Relaxed structures from a DFT study of Sb on Sn's site in free-standing monolayer 1T-SnSe2

They can include metastable forms and reference structures, such as a clean host or a free molecule. Learned potentials proposed many of the starting structures, and made any amorphous part.

A slab (SbSe72Sn35, charge -2, net moment 1 μB), relaxed in r2SCAN+rVV10:
108
Lattice="22.8928 0 0 -11.4464 19.8258 0 0 0 19" pbc="T T F"
Se 5.739 1.096 7.949
Se 13.349 1.095 7.945
Se 17.157 1.101 7.93
Se 2.005 1.162 7.888
Se 20.894 1.154 7.874
Se 0.01 4.42 7.924
Se 3.816 4.419 7.945
Se 15.266 4.405 7.938
Se 19.071 4.417 7.931
Se -1.904 7.733 7.942
Se 1.911 7.722 7.944
Se 17.172 7.716 7.945
Se 5.713 14.308 7.942
Se 9.528 14.311 7.942
Se 13.366 14.307 7.948
Se 11.442 17.511 7.887
Se -7.612 17.613 7.94
Se 3.796 17.61 7.94
Se 7.625 17.609 7.923
Se 9.539 1.104 7.958
Se 7.644 4.405 7.952
Se 11.438 4.407 7.953
Se 5.722 7.722 7.955
Se 9.544 7.705 7.954
Se 13.349 7.716 7.953
Se -3.807 11.015 7.959
Se -0.007 11.023 7.964
Se 3.823 11.011 7.956
Se 7.619 11.009 7.954
Se 11.455 11.005 7.951
Se 15.259 11.013 7.957
Se -5.714 14.322 7.958
Se -1.901 14.314 7.968
Se 1.897 14.32 7.963
Se -3.814 17.614 7.958
Se 0.005 17.617 7.958
Sb 0 -0.001 9.494
Sn 3.811 0.003 9.515
Sn 7.63 0.002 9.536
Sn 11.447 0.001 9.533
Sn 15.264 -0.001 9.513
Sn -1.903 3.3 9.496
Sn 1.907 3.304 9.506
Sn 5.721 3.305 9.527
Sn 9.538 3.304 9.534
Sn 13.358 3.302 9.524
Sn 17.175 3.301 9.508
Sn -3.814 6.607 9.514
Sn 0.002 6.606 9.514
Sn 3.816 6.61 9.527
Sn 7.63 6.608 9.535
Sn 11.447 6.608 9.531
Sn 15.265 6.606 9.524
Sn -5.724 9.913 9.533
Sn -1.908 9.911 9.534
Sn 1.909 9.911 9.535
Sn 5.723 9.913 9.535
Sn 9.538 9.914 9.533
Sn 13.354 9.914 9.532
Sn -7.633 13.218 9.534
Sn -3.819 13.219 9.542
Sn 0 13.217 9.545
Sn 3.817 13.217 9.534
Sn 7.63 13.216 9.524
Sn 11.445 13.219 9.525
Sn -5.729 16.525 9.531
Sn -1.911 16.524 9.542
Sn 1.909 16.523 9.533
Sn 5.725 16.521 9.512
Sn 9.538 16.522 9.504
Sn 13.349 16.524 9.514
Sn 7.637 19.824 9.495
Se 3.812 2.212 11.095
Se 7.641 2.214 11.111
Se 11.442 2.208 11.109
Se 15.27 2.21 11.093
Se 19.067 2.208 11.078
Se 0.004 2.309 11.115
Se -1.917 5.507 11.083
Se 1.915 5.502 11.09
Se 5.727 5.511 11.111
Se 9.547 5.504 11.108
Se 13.35 5.51 11.103
Se 17.166 5.497 11.093
Se -3.813 8.806 11.104
Se -0.009 8.811 11.108
Se 3.827 8.811 11.11
Se 7.624 8.815 11.113
Se 11.454 8.806 11.108
Se 15.253 8.811 11.108
Se -5.731 12.113 11.116
Se -1.906 12.108 11.118
Se 1.904 12.119 11.118
Se 5.729 12.107 11.108
Se 9.538 12.112 11.109
Se 13.348 12.102 11.109
Se -7.633 15.417 11.101
Se -3.828 15.426 11.119
Se 0.009 15.422 11.118
Se 3.811 15.427 11.106
Se 7.639 15.416 11.088
Se 11.436 15.418 11.093
Se -9.457 18.677 11.126
Se -5.723 18.728 11.102
Se -1.908 18.734 11.116
Se 1.913 18.725 11.103
Se 5.72 18.733 11.082
Se 9.45 18.668 11.113

A slab (SbSe72Sn35, net moment 1 μB), relaxed in HSE06:
108
Lattice="22.9362 0 0 -11.4681 19.8634 0 0 0 19" pbc="T T F"
Se 1.95 1.126 7.919
Se 5.736 1.106 7.94
Se 9.559 1.108 7.945
Se 13.377 1.108 7.944
Se 17.201 1.106 7.938
Se 20.987 1.126 7.918
Se 0 4.415 7.94
Se 3.826 4.414 7.941
Se 19.111 4.415 7.94
Se -1.911 7.724 7.934
Se 1.911 7.724 7.934
Se 5.74 7.724 7.946
Se 17.197 7.724 7.945
Se -3.827 11.033 7.932
Se 0 11.032 7.926
Se 3.827 11.032 7.932
Se 7.649 11.03 7.945
Se 15.288 11.031 7.945
Se -5.734 14.346 7.934
Se -1.913 14.347 7.925
Se 1.914 14.346 7.925
Se 5.735 14.346 7.932
Se 9.559 14.343 7.939
Se 13.379 14.343 7.939
Se 11.469 17.612 7.918
Se -7.645 17.656 7.94
Se -3.823 17.656 7.934
Se 0 17.661 7.931
Se 3.823 17.656 7.932
Se 7.646 17.656 7.938
Se 7.65 4.416 7.951
Se 11.468 4.416 7.957
Se 15.287 4.417 7.95
Se 9.559 7.723 7.958
Se 13.378 7.724 7.957
Se 11.469 11.03 7.951
Sb 0 0 9.499
Sn 3.835 0 9.501
Sn 7.65 0 9.503
Sn 11.468 0 9.502
Sn 15.287 0 9.501
Sn 19.102 0 9.5
Sn -1.917 3.321 9.501
Sn 1.917 3.321 9.501
Sn 5.738 3.312 9.508
Sn 9.558 3.311 9.517
Sn 13.379 3.311 9.516
Sn 17.199 3.312 9.506
Sn -3.824 6.624 9.503
Sn 0 6.625 9.498
Sn 3.825 6.624 9.503
Sn 7.646 6.621 9.517
Sn 11.468 6.621 9.524
Sn 15.291 6.621 9.517
Sn -5.734 9.932 9.504
Sn -1.911 9.932 9.491
Sn 1.912 9.932 9.491
Sn 5.734 9.932 9.503
Sn 9.557 9.931 9.516
Sn 13.38 9.931 9.517
Sn -7.643 13.239 9.503
Sn -3.822 13.242 9.491
Sn 0 13.242 9.484
Sn 3.823 13.241 9.489
Sn 7.644 13.239 9.501
Sn 11.468 13.238 9.507
Sn -9.55 16.542 9.5
Sn 9.551 16.542 9.499
Sn -5.73 16.551 9.497
Sn -1.91 16.552 9.49
Sn 1.911 16.552 9.489
Sn 5.731 16.551 9.495
Se 1.91 12.14 11.049
Se 0.001 15.447 11.049
Se 3.822 2.206 11.063
Se 7.644 2.206 11.072
Se 11.469 2.202 11.075
Se 15.293 2.206 11.07
Se 19.114 2.206 11.061
Se 0 2.251 11.082
Se -1.91 5.519 11.064
Se 1.91 5.519 11.064
Se 5.734 5.516 11.072
Se 9.555 5.516 11.082
Se 13.382 5.516 11.081
Se 17.203 5.516 11.071
Se -3.819 8.832 11.062
Se 0 8.832 11.056
Se 3.82 8.832 11.062
Se 7.641 8.831 11.075
Se 11.468 8.831 11.082
Se 15.295 8.83 11.075
Se -5.729 12.14 11.062
Se -1.909 12.14 11.05
Se 5.73 12.14 11.06
Se 9.557 12.14 11.071
Se 13.379 12.14 11.072
Se -7.643 15.45 11.064
Se -3.819 15.447 11.055
Se 3.82 15.447 11.054
Se 7.643 15.45 11.062
Se 11.468 15.45 11.061
Se -9.519 18.738 11.082
Se 9.519 18.737 11.081
Se -5.733 18.757 11.064
Se -1.909 18.755 11.061
Se 1.91 18.755 11.06
Se 5.733 18.757 11.062

A slab (SbSe72Sn35, charge -1), relaxed in HSE06:
108
Lattice="22.9362 0 0 -11.4681 19.8634 0 0 0 19" pbc="T T F"
Se 5.744 1.103 7.95
Se 9.561 1.105 7.937
Se 13.37 1.105 7.928
Se 17.193 1.104 7.932
Se 2.026 1.169 7.901
Se 20.916 1.169 7.892
Se 0.002 4.428 7.933
Se 7.645 4.414 7.947
Se 11.466 4.412 7.94
Se 15.289 4.415 7.935
Se 19.111 4.424 7.94
Se -1.905 7.736 7.928
Se 1.907 7.734 7.931
Se 5.738 7.727 7.939
Se 9.554 7.723 7.941
Se 13.38 7.725 7.938
Se 17.199 7.73 7.933
Se -3.823 11.034 7.926
Se 0 11.034 7.924
Se 3.823 11.031 7.923
Se 7.643 11.025 7.929
Se 11.469 11.032 7.935
Se 15.294 11.029 7.932
Se -5.721 14.345 7.925
Se -1.912 14.345 7.922
Se 1.909 14.344 7.916
Se 5.721 14.342 7.913
Se 9.553 14.337 7.931
Se 13.387 14.338 7.937
Se 11.471 17.531 7.892
Se -3.816 17.648 7.927
Se 3.814 17.646 7.912
Se 7.635 17.65 7.916
Se -7.632 17.651 7.931
Se -0.002 17.657 7.921
Se 3.827 4.422 7.952
Sb 0.001 -0.002 9.498
Sn 3.817 -0.001 9.506
Sn 7.645 0 9.5
Sn 11.468 0 9.49
Sn 15.291 0 9.484
Sn 19.12 -0.001 9.49
Sn -1.908 3.305 9.5
Sn 1.908 3.305 9.507
Sn 5.729 3.307 9.515
Sn 9.555 3.309 9.505
Sn 13.382 3.309 9.496
Sn 17.208 3.307 9.499
Sn -3.822 6.621 9.495
Sn 0 6.615 9.493
Sn 3.823 6.62 9.503
Sn 7.643 6.619 9.506
Sn 11.468 6.621 9.501
Sn 15.293 6.62 9.498
Sn -5.734 9.932 9.492
Sn -1.911 9.929 9.487
Sn 1.912 9.929 9.487
Sn 5.734 9.931 9.492
Sn 9.557 9.934 9.497
Sn 13.38 9.934 9.497
Sn -7.645 13.242 9.493
Sn -3.825 13.243 9.485
Sn 0 13.242 9.479
Sn 3.825 13.243 9.477
Sn 7.646 13.242 9.484
Sn 11.468 13.248 9.498
Sn -9.559 16.557 9.498
Sn -5.739 16.555 9.489
Sn -1.913 16.554 9.484
Sn 1.914 16.554 9.476
Sn 5.739 16.555 9.473
Sn 9.559 16.558 9.489
Se -1.911 12.139 11.044
Se 1.914 12.141 11.042
Se 5.729 12.135 11.045
Se -3.818 15.447 11.048
Se 3.821 15.448 11.037
Se 7.638 15.437 11.039
Se 0.003 15.45 11.04
Se 1.906 18.757 11.043
Se 5.72 18.758 11.039
Se 3.835 2.213 11.077
Se 7.657 2.216 11.071
Se 11.471 2.205 11.059
Se 15.282 2.215 11.056
Se 19.098 2.212 11.062
Se -0.002 2.34 11.108
Se -1.92 5.528 11.054
Se 1.918 5.529 11.06
Se 5.749 5.522 11.073
Se 9.56 5.519 11.065
Se 13.379 5.517 11.059
Se 17.188 5.519 11.061
Se -3.826 8.836 11.052
Se 0 8.833 11.052
Se 3.827 8.839 11.056
Se 7.646 8.831 11.06
Se 11.468 8.828 11.059
Se 15.291 8.828 11.057
Se -5.729 12.132 11.051
Se 9.56 12.127 11.057
Se 13.374 12.125 11.06
Se -7.64 15.436 11.051
Se 11.466 15.433 11.061
Se -9.444 18.691 11.106
Se 9.438 18.69 11.097
Se -5.72 18.758 11.057
Se -1.9 18.757 11.052

A slab (SbSe72Sn35, charge +1), relaxed in rev-vdW-DF2:
108
Lattice="23.0873 0 0 -11.5437 19.9942 0 0 0 19" pbc="T T F"
Se 1.891 1.093 7.899
Se 5.766 1.113 7.883
Se 9.62 1.113 7.897
Se 13.471 1.113 7.903
Se 17.322 1.114 7.895
Se 21.193 1.093 7.905
Se -0.002 4.432 7.909
Se 3.846 4.436 7.882
Se 7.7 4.445 7.891
Se 11.545 4.445 7.901
Se 15.389 4.445 7.9
Se 19.239 4.436 7.893
Se -1.925 7.768 7.905
Se 1.923 7.768 7.901
Se 5.773 7.774 7.895
Se 9.623 7.776 7.899
Se 13.467 7.775 7.903
Se 17.315 7.773 7.903
Se -3.85 11.106 7.902
Se -0.001 11.105 7.899
Se 3.85 11.108 7.9
Se 7.699 11.11 7.9
Se 11.544 11.105 7.897
Se 15.389 11.108 7.901
Se -5.779 14.444 7.904
Se -1.927 14.442 7.9
Se 1.928 14.443 7.902
Se 5.779 14.446 7.908
Se 9.625 14.446 7.892
Se 13.461 14.444 7.89
Se -7.706 17.777 7.909
Se -3.854 17.776 7.902
Se 0.002 17.775 7.902
Se 3.856 17.777 7.909
Se 7.705 17.779 7.917
Se 11.543 17.808 7.904
Sb 0 0 9.498
Sn 3.883 0 9.494
Sn 7.706 0 9.497
Sn 11.544 0 9.503
Sn 15.382 0 9.507
Sn 19.204 0.001 9.505
Sn 5.784 3.34 9.484
Sn 9.624 3.334 9.499
Sn 13.463 3.335 9.504
Sn 17.303 3.34 9.497
Sn -1.941 3.363 9.501
Sn 1.942 3.363 9.494
Sn -3.853 6.674 9.504
Sn 0 6.679 9.508
Sn 3.853 6.674 9.496
Sn 7.7 6.668 9.497
Sn 11.544 6.665 9.505
Sn 15.388 6.668 9.506
Sn -5.772 9.997 9.505
Sn -1.924 10.002 9.504
Sn 1.924 10.002 9.501
Sn 5.772 9.997 9.501
Sn 9.619 9.993 9.502
Sn 13.468 9.993 9.503
Sn -7.69 13.321 9.502
Sn -3.844 13.327 9.503
Sn 0 13.33 9.5
Sn 3.844 13.327 9.505
Sn 7.691 13.321 9.504
Sn 11.544 13.315 9.494
Sn -9.602 16.631 9.499
Sn 9.602 16.632 9.503
Sn -5.759 16.655 9.508
Sn -1.92 16.66 9.502
Sn 1.92 16.66 9.506
Sn 5.759 16.655 9.516
Se 0.002 2.186 11.094
Se 3.838 2.216 11.082
Se 7.687 2.218 11.093
Se 11.542 2.22 11.104
Se 15.399 2.218 11.104
Se 19.252 2.216 11.092
Se -1.916 5.549 11.112
Se 1.919 5.548 11.107
Se 5.764 5.549 11.092
Se 9.615 5.552 11.102
Se 13.47 5.553 11.107
Se 17.324 5.55 11.103
Se -3.844 8.886 11.107
Se 0.001 8.888 11.106
Se 3.845 8.884 11.101
Se 7.693 8.886 11.102
Se 11.543 8.89 11.106
Se 15.393 8.889 11.107
Se -5.771 12.223 11.106
Se -1.922 12.22 11.104
Se 1.922 12.218 11.104
Se 5.771 12.22 11.106
Se 9.621 12.227 11.1
Se 13.468 12.228 11.1
Se -0.001 15.549 11.105
Se 3.845 15.549 11.112
Se -7.697 15.561 11.111
Se -3.846 15.551 11.106
Se 7.698 15.559 11.116
Se 11.545 15.564 11.09
Se -9.649 18.903 11.093
Se -5.78 18.882 11.107
Se -1.928 18.882 11.103
Se 1.925 18.882 11.108
Se 5.78 18.881 11.118
Se 9.653 18.902 11.098

A slab (SbSe72Sn35, net moment 1 μB), relaxed in rev-vdW-DF2:
108
Lattice="23.0873 0 0 -11.5437 19.9942 0 0 0 19" pbc="T T F"
Se 1.962 1.134 7.891
Se 5.769 1.113 7.909
Se 9.617 1.113 7.9
Se 13.462 1.113 7.887
Se 17.318 1.113 7.882
Se 21.133 1.133 7.877
Se 0.004 4.445 7.912
Se 3.848 4.441 7.912
Se 7.693 4.443 7.908
Se 11.539 4.442 7.898
Se 15.389 4.445 7.889
Se 19.243 4.443 7.892
Se -1.917 7.776 7.902
Se 1.922 7.774 7.908
Se 5.771 7.773 7.907
Se 9.616 7.773 7.902
Se 13.467 7.776 7.896
Se 17.316 7.777 7.895
Se -3.847 11.107 7.897
Se 0 11.103 7.897
Se 3.848 11.103 7.896
Se 7.694 11.102 7.894
Se 11.543 11.105 7.893
Se 15.393 11.107 7.895
Se -5.769 14.445 7.898
Se -1.927 14.441 7.893
Se 1.924 14.439 7.886
Se 5.768 14.44 7.885
Se 9.622 14.44 7.886
Se 13.468 14.443 7.893
Se 11.547 17.735 7.877
Se -7.694 17.776 7.909
Se -3.851 17.772 7.901
Se -0.003 17.774 7.888
Se 3.847 17.769 7.881
Se 7.697 17.773 7.888
Sb 0 -0.001 9.5
Sn 3.861 0 9.512
Sn 7.699 0 9.506
Sn 11.544 0 9.492
Sn 15.388 0 9.482
Sn 19.226 0 9.486
Sn -1.931 3.344 9.499
Sn 1.93 3.344 9.514
Sn 5.775 3.334 9.513
Sn 9.62 3.332 9.505
Sn 13.467 3.332 9.492
Sn 17.312 3.334 9.487
Sn -3.85 6.668 9.498
Sn 0 6.669 9.511
Sn 3.849 6.668 9.513
Sn 7.696 6.665 9.509
Sn 11.544 6.665 9.5
Sn 15.391 6.665 9.494
Sn -5.772 9.997 9.496
Sn -1.924 9.998 9.499
Sn 1.924 9.998 9.502
Sn 5.771 9.997 9.5
Sn 9.619 9.996 9.497
Sn 13.468 9.997 9.495
Sn -7.694 13.327 9.497
Sn -3.847 13.329 9.496
Sn 0 13.33 9.49
Sn 3.847 13.329 9.488
Sn 7.694 13.327 9.488
Sn 11.543 13.325 9.491
Sn -9.613 16.65 9.5
Sn -5.768 16.66 9.505
Sn -1.923 16.662 9.493
Sn 1.923 16.662 9.483
Sn 5.768 16.66 9.483
Sn 9.612 16.65 9.487
Se 3.848 2.221 11.111
Se 7.699 2.224 11.109
Se 11.548 2.218 11.096
Se 15.392 2.222 11.087
Se 19.235 2.219 11.088
Se -0.005 2.259 11.123
Se 17.311 5.55 11.094
Se -1.926 5.552 11.106
Se 1.921 5.554 11.116
Se 5.776 5.554 11.113
Se 9.622 5.553 11.104
Se 13.47 5.551 11.095
Se -3.849 8.888 11.099
Se -0.001 8.891 11.106
Se 3.848 8.893 11.106
Se 7.696 8.89 11.103
Se 11.544 8.889 11.097
Se 15.392 8.886 11.096
Se -5.77 12.217 11.097
Se -1.923 12.22 11.095
Se 1.925 12.223 11.093
Se 5.77 12.222 11.093
Se 9.621 12.219 11.092
Se 13.463 12.217 11.095
Se -3.844 15.55 11.099
Se 11.54 15.55 11.089
Se -7.697 15.551 11.103
Se 0.003 15.553 11.089
Se 3.847 15.553 11.085
Se 7.694 15.554 11.088
Se -9.589 18.861 11.123
Se -5.771 18.881 11.111
Se -1.917 18.881 11.098
Se 1.925 18.882 11.086
Se 5.772 18.882 11.086
Se 9.58 18.861 11.109

A slab (SbSe72Sn35, charge -1), relaxed in rev-vdW-DF2:
108
Lattice="23.0873 0 0 -11.5437 19.9942 0 0 0 19" pbc="T T F"
Se 5.769 1.108 7.904
Se 9.626 1.108 7.898
Se 13.46 1.108 7.895
Se 17.318 1.108 7.897
Se 2.015 1.161 7.869
Se 21.075 1.162 7.863
Se 3.845 4.442 7.904
Se 7.694 4.442 7.897
Se 11.543 4.436 7.894
Se 15.392 4.443 7.892
Se 19.243 4.442 7.898
Se 0.001 4.452 7.9
Se -1.911 7.787 7.898
Se 1.913 7.787 7.9
Se 5.774 7.782 7.9
Se 9.614 7.778 7.896
Se 13.473 7.779 7.894
Se 17.314 7.783 7.896
Se -3.846 11.108 7.9
Se 0.001 11.106 7.904
Se 3.847 11.108 7.902
Se 7.691 11.102 7.899
Se 11.544 11.108 7.896
Se 15.397 11.102 7.898
Se -5.755 14.444 7.9
Se -1.925 14.44 7.904
Se 1.926 14.44 7.904
Se 5.756 14.443 7.898
Se 9.62 14.442 7.901
Se 13.468 14.443 7.902
Se 11.546 17.671 7.866
Se -7.688 17.768 7.903
Se -3.844 17.756 7.9
Se 0 17.77 7.899
Se 3.844 17.755 7.896
Se 7.689 17.767 7.897
Sb 0.001 -0.002 9.5
Sn 3.847 -0.001 9.504
Sn 7.694 0 9.5
Sn 11.544 -0.001 9.496
Sn 15.394 -0.001 9.495
Sn 19.242 0 9.497
Sn -1.923 3.33 9.499
Sn 1.922 3.33 9.503
Sn 5.768 3.33 9.502
Sn 9.617 3.33 9.495
Sn 13.47 3.33 9.492
Sn 17.319 3.33 9.495
Sn -3.846 6.663 9.497
Sn 0 6.66 9.5
Sn 3.847 6.663 9.501
Sn 7.693 6.663 9.496
Sn 11.544 6.664 9.492
Sn 15.395 6.663 9.493
Sn -5.771 9.997 9.497
Sn -1.924 9.993 9.5
Sn 1.924 9.993 9.501
Sn 5.772 9.997 9.499
Sn 9.62 9.999 9.496
Sn 13.468 10 9.495
Sn -7.696 13.331 9.5
Sn -3.85 13.33 9.501
Sn 0 13.329 9.502
Sn 3.851 13.33 9.501
Sn 7.697 13.331 9.499
Sn 11.544 13.333 9.5
Sn -9.62 16.662 9.502
Sn -5.775 16.663 9.502
Sn -1.926 16.663 9.5
Sn 1.927 16.663 9.499
Sn 5.775 16.663 9.498
Sn 9.62 16.663 9.499
Se 3.856 2.226 11.103
Se 7.702 2.237 11.1
Se 11.545 2.223 11.093
Se 15.386 2.238 11.095
Se 19.23 2.226 11.097
Se -0.001 2.327 11.136
Se 17.299 5.549 11.096
Se -1.926 5.551 11.097
Se 1.925 5.552 11.1
Se 5.789 5.55 11.101
Se 9.62 5.553 11.091
Se 13.469 5.552 11.089
Se -3.853 8.892 11.097
Se 0 8.887 11.102
Se 3.853 8.893 11.1
Se 7.698 8.885 11.096
Se 11.544 8.886 11.091
Se 15.391 8.884 11.094
Se -5.768 12.21 11.098
Se -1.928 12.215 11.1
Se 1.929 12.216 11.1
Se 5.769 12.211 11.099
Se 9.631 12.205 11.099
Se 13.457 12.205 11.099
Se -7.697 15.55 11.1
Se -3.846 15.55 11.102
Se 11.543 15.541 11.1
Se 0.001 15.557 11.099
Se 3.847 15.551 11.1
Se 7.698 15.551 11.098
Se -9.53 18.83 11.137
Se 9.529 18.83 11.133
Se -5.772 18.884 11.101
Se -1.915 18.884 11.098
Se 1.917 18.885 11.096
Se 5.773 18.885 11.095
